Relaxed crystal structures

LuPdAs (P-62m), relaxed in r2SCAN:
{"group": "P-62m", "cell": {"a": 6.979, "c": 3.921}, "sites": [["Lu", "3f", 0.4028, 0, 0], ["Pd", "3g", 0.7333, 0, 0.5], ["As", "1a", 0, 0, 0], ["As", "2d", "1/3", "2/3", 0.5]]}

LuNiAs (P-62m), relaxed in r2SCAN:
{"group": "P-62m", "cell": {"a": 6.65, "c": 3.872}, "sites": [["Lu", "3f", 0.4094, 0, 0], ["Ni", "3g", 0.746, 0, 0.5], ["As", "1a", 0, 0, 0], ["As", "2d", "1/3", "2/3", 0.5]]}

LuRhPdGe2 (I-4m2), relaxed in r2SCAN:
{"group": "I-4m2", "cell": {"a": 4.104, "c": 10.27}, "sites": [["Lu", "2a", 0, 0, 0], ["Rh", "2c", 0, 0.5, 0.25], ["Pd", "2d", 0, 0.5, 0.75], ["Ge", "4e", 0, 0, 0.3831]]}

LuPdAs (P63mc), relaxed in r2SCAN:
{"group": "P6_3mc", "cell": {"a": 4.289, "c": 7.132}, "sites": [["Lu", "2a", 0, 0, 0], ["Pd", "2b", "1/3", "2/3", 0.793], ["As", "2b", "1/3", "2/3", 0.2094]]}

LuCuSi (P63mc), relaxed in PBEsol:
{"group": "P6_3mc", "cell": {"a": 4.107, "c": 6.831}, "sites": [["Lu", "2a", 0, 0, 0], ["Cu", "2b", "1/3", "2/3", 0.7866], ["Si", "2b", "1/3", "2/3", 0.2265]]}

Lu3Pd3Bi2As (P-62m), relaxed in r2SCAN:
{"group": "P-62m", "cell": {"a": 7.277, "c": 4.174}, "sites": [["Lu", "3f", 0.3792, 0, 0], ["Pd", "3g", 0.7543, 0, 0.5], ["As", "1a", 0, 0, 0], ["Bi", "2d", "1/3", "2/3", 0.5]]}

Lu3Pd3SbAs2 (P-62m), relaxed in PBEsol:
{"group": "P-62m", "cell": {"a": 7.025, "c": 3.944}, "sites": [["Lu", "3f", 0.421, 0, 0], ["Pd", "3g", 0.7282, 0, 0.5], ["Sb", "1a", 0, 0, 0], ["As", "2d", "1/3", "2/3", 0.5]]}

Lu2Pd2Pb (P4/mbm), relaxed in r2SCAN:
{"group": "P4/mbm", "cell": {"a": 7.763, "c": 3.532}, "sites": [["Lu", "4h", 0.169, 0.669, 0.5], ["Pd", "4g", 0.3736, 0.8736, 0], ["Pb", "2a", 0, 0, 0]]}
